Relaxed crystal structures

AgCd2InS4 (Cm), relaxed in HSEsol:
{"group": "Cm", "cell": {"a": 14.984, "b": 4.088, "c": 7.122, "beta": 117.18}, "sites": [["Ag", "2a", 0, 0, 0], ["Cd", "2a", 0.2425, 0, 0.5745], ["Cd", "2a", 0.7501, 0, 0.0971], ["In", "2a", 0.4929, 0, 0.5225], ["S", "2a", 0.1872, 0, 0.1909], ["S", "2a", 0.4294, 0, 0.7777], ["S", "2a", 0.6795, 0, 0.6941], ["S", "2a", 0.9429, 0, 0.2927]]}

AgCd2GaS4 (Pmn21), relaxed in HSEsol:
{"group": "Pmn2_1", "cell": {"a": 8.105, "b": 6.862, "c": 6.563}, "sites": [["Cd", "4b", 0.2527, 0.3247, 0], ["Ag", "2a", 0, 0.8414, -0.0037], ["Ga", "2a", 0, 0.1766, 0.4962], ["S", "4b", 0.2333, 0.3249, 0.3833], ["S", "2a", 0, 0.18, 0.8419], ["S", "2a", 0, 0.8645, 0.3815]]}

AgAlS2 (I-42d), relaxed in HSEsol:
{"group": "I-42d", "cell": {"a": 5.658, "c": 10.354}, "sites": [["Ag", "4a", 0, 0, 0], ["Al", "4b", 0, 0, 0.5], ["S", "8d", 0.2921, 0.25, 0.125]]}

NaAgAl2S4 (I-4), relaxed in HSEsol:
{"group": "I-4", "cell": {"a": 5.903, "c": 9.864}, "sites": [["Ag", "2a", 0, 0, 0], ["Na", "2c", 0, 0.5, 0.25], ["Al", "2b", 0, 0, 0.5], ["Al", "2d", 0, 0.5, 0.75], ["S", "8g", 0.3032, 0.242, 0.1204]]}

NaAgAl2S4 (Pc), relaxed in HSEsol:
{"group": "Pn", "cell": {"a": 6.389, "b": 6.585, "c": 8.269, "beta": 90.19}, "sites": [["Ag", "2a", 0, 0.8298, 0.623], ["Na", "2a", 0.4949, 0.6744, 0.3844], ["Al", "2a", 0.0024, 0.8192, 0.1305], ["Al", "2a", 0.5043, 0.6881, 0.8795], ["S", "2a", 0.3523, 0.8105, 0.1017], ["S", "2a", 0.8548, 0.7136, 0.8984], ["S", "2a", 0.3937, 0.8585, 0.6615], ["S", "2a", 0.9186, 0.644, 0.3566]]}

Ag2ZnSiS4 (Pc), relaxed in HSEsol:
{"group": "Pn", "cell": {"a": 6.369, "b": 6.515, "c": 7.838, "beta": 89.61}, "sites": [["Ag", "2a", 0, 0.8217, 0.62], ["Ag", "2a", 0.487, 0.6518, 0.3676], ["Zn", "2a", -0.0126, 0.8151, 0.126], ["Si", "2a", 0.4845, 0.683, 0.8722], ["S", "2a", 0.3529, 0.8163, 0.0956], ["S", "2a", 0.8174, 0.6987, 0.8847], ["S", "2a", 0.3884, 0.8391, 0.6472], ["S", "2a", 0.881, 0.6274, 0.3616]]}

AgMg2AlS4 (Pmn21), relaxed in HSEsol:
{"group": "Pmn2_1", "cell": {"a": 8.001, "b": 6.734, "c": 6.418}, "sites": [["Mg", "4b", 0.252, 0.3265, 0], ["Ag", "2a", 0, 0.8388, 0.0016], ["Al", "2a", 0, 0.1768, 0.4993], ["S", "4b", 0.2304, 0.3299, 0.3799], ["S", "2a", 0, 0.1891, 0.849], ["S", "2a", 0, 0.8583, 0.3956]]}

AgMg2AlS4 (Pnma), relaxed in HSEsol:
{"group": "Pnma", "cell": {"a": 13.574, "b": 8.037, "c": 6.446}, "sites": [["Mg", "8d", 0.4076, 0.503, 0.324], ["Ag", "4c", 0.17, 0.25, 0.3237], ["Al", "4c", 0.3397, 0.25, 0.8235], ["S", "8d", 0.4125, 0.4811, 0.7053], ["S", "4c", 0.3439, 0.25, 0.1718], ["S", "4c", 0.1814, 0.25, 0.7162]]}

MgS (P63mc), relaxed in HSEsol:
{"group": "P6_3mc", "cell": {"a": 4.015, "c": 6.395}, "sites": [["Mg", "2b", "1/3", "2/3", 0], ["S", "2b", "1/3", "2/3", 0.3822]]}

Ag3Mg8Al3S14 (P21), relaxed in HSEsol:
{"group": "P2_1", "cell": {"a": 8.025, "b": 6.436, "c": 23.834, "beta": 94.85}, "sites": [["Mg", "2a", 0.0188, 0.1758, 0.0901], ["Mg", "2a", 0.5266, 0.176, 0.0903], ["Mg", "2a", 0.0522, 0.8248, 0.1958], ["Mg", "2a", 0.5463, 0.8248, 0.1959], ["Mg", "2a", 0.5914, 0.3249, 0.3767], ["Mg", "2a", 0.0956, 0.3238, 0.379], ["Mg", "2a", 0.1221, 0.8309, 0.4754], ["Mg", "2a", 0.6152, 0.8306, 0.4766], ["Ag", "2a", 0.7613, 0.677, 0.0455], ["Ag", "2a", 0.3096, 0.3228, 0.2378], ["Ag", "2a", 0.8309, 0.8307, 0.3308], ["Al", "2a", 0.263, 0.676, 0.0515], ["Al", "2a", 0.8097, 0.3252, 0.2359], ["Al", "2a", 0.3335, 0.8237, 0.3365], ["S", "2a", 0.2637, 0.3272, 0.054], ["S", "2a", 0.7597, 0.2839, 0.0389], ["S", "2a", 0.0419, 0.794, 0.0931], ["S", "2a", 0.5049, 0.7942, 0.0931], ["S", "2a", 0.0278, 0.206, 0.1928], ["S", "2a", 0.5693, 0.206, 0.1931], ["S", "2a", 0.8085, 0.674, 0.2325], ["S", "2a", 0.3119, 0.7148, 0.2464], ["S", "2a", 0.8322, 0.2235, 0.3269], ["S", "2a", 0.3319, 0.1725, 0.3371], ["S", "2a", 0.576, 0.7055, 0.3792], ["S", "2a", 0.1115, 0.7047, 0.3786], ["S", "2a", 0.1177, 0.2105, 0.4774], ["S", "2a", 0.621, 0.2101, 0.4741]]}

Ag2GeS3 (Cmc21), relaxed in HSEsol:
{"group": "Cmc2_1", "cell": {"a": 11.743, "b": 6.949, "c": 6.38}, "sites": [["Ag", "8b", 0.1563, 0.3492, 0.005], ["Ge", "4a", 0, 0.1601, 0.4774], ["S", "8b", 0.1563, 0.3061, 0.3944], ["S", "4a", 0, 0.1415, 0.8409]]}

NaAgSiS3 (Cc), relaxed in HSEsol:
{"group": "Cc", "cell": {"a": 12.198, "b": 7.239, "c": 6.026, "beta": 90.98}, "sites": [["Ag", "4a", 0.16, 0.3501, 0.005], ["Na", "4a", 0.837, 0.3411, 0.9541], ["Si", "4a", -0.0026, 0.1567, 0.4892], ["S", "4a", 0.1344, 0.3134, 0.4166], ["S", "4a", 0.8477, 0.2796, 0.4178], ["S", "4a", 0.0145, 0.1188, 0.8517]]}

NaAgGeS3 (Cc), relaxed in HSEsol:
{"group": "Cc", "cell": {"a": 12.343, "b": 7.267, "c": 6.219, "beta": 90.76}, "sites": [["Ag", "4a", 0.16, 0.3477, 0.005], ["Na", "4a", 0.8358, 0.3406, 0.9637], ["Ge", "4a", -0.0025, 0.1595, 0.4837], ["S", "4a", 0.1389, 0.3197, 0.4046], ["S", "4a", 0.8431, 0.2843, 0.4095], ["S", "4a", 0.0142, 0.1286, 0.8509]]}

Ag3Mg8Al3S14 (C2/m), relaxed in HSEsol:
{"group": "C2/m", "cell": {"a": 26.248, "b": 3.606, "c": 10.321, "beta": 101.07}, "sites": [["Ag", "2a", 0, 0, 0], ["Ag", "4i", 0.1438, 0, 0.5683], ["Al", "2c", 0, 0, 0.5], ["Al", "4i", 0.1424, 0, 0.0697], ["Mg", "4i", 0.2869, 0, 0.149], ["Mg", "4i", 0.2861, 0, 0.6364], ["Mg", "4i", 0.4283, 0, 0.2159], ["Mg", "4i", 0.4288, 0, 0.7156], ["S", "4i", -0.0004, 0, 0.2642], ["S", "4i", 0.1421, 0, 0.2996], ["S", "4i", 0.1432, 0, 0.8398], ["S", "4i", 0.2815, 0, 0.3863], ["S", "4i", 0.2897, 0, 0.8998], ["S", "4i", 0.4359, 0, 0.4691], ["S", "4i", 0.4206, 0, 0.9619]]}
